Relaxed point defects in Ta4C3N (Pm-3m)

Each is one defect in a periodic cell, named by the atoms that it adds and removes. Nearby atoms may have rearranged, and its site needn't be the most stable one. Unless it was free, the lattice is the bulk crystal's, which may come from another functional.

One interstitial H atom (C12HN4Ta16), relaxed in r2SCAN with the lattice free:
33
Lattice="4.4679 4.4793 -4.4535 -4.4679 4.4535 -4.4793 -4.4421 4.4426 4.4426" pbc="T T T"
N -2.233 6.703 -6.688
Ta 0.005 6.691 -6.69
Ta -2.252 8.945 -6.62
C -2.208 4.477 -4.458
Ta -0.079 4.479 -4.456
C -4.452 6.695 -4.466
Ta -2.184 6.709 -4.509
C 0.019 6.7 -4.46
C -2.224 8.935 -4.493
Ta -4.29 4.521 -4.413
C 2.209 4.509 -4.426
Ta -2.27 9.012 -2.403
N -6.672 6.682 -2.253
Ta -6.646 8.905 -2.265
C -4.442 8.92 -2.252
N -2.233 2.246 -2.231
Ta 0.005 2.244 -2.244
Ta -2.184 4.425 -2.225
C -4.452 4.469 -2.239
C 0.019 4.474 -2.234
Ta -4.466 6.71 -2.225
N -2.221 6.707 -2.227
Ta 0.05 6.7 -2.235
C 0.009 8.933 -2.222
H -1.578 8.311 -0.624
Ta -2.253 2.315 0.01
Ta -4.452 4.447 -0.035
C -2.224 4.441 0
Ta 0.016 4.446 -0.008
Ta -6.646 6.669 -0.029
C -4.442 6.683 -0.014
C 0.009 6.712 -0.001
Ta -2.27 6.532 0.078
